Relaxed crystal structures

MnFeCo2 (P4/mmm), relaxed in r2SCAN:
{"group": "P4/mmm", "cell": {"a": 2.845, "c": 5.706}, "sites": [["Fe", "1a", 0, 0, 0], ["Mn", "1b", 0, 0, 0.5], ["Co", "2h", 0.5, 0.5, 0.2412]]}
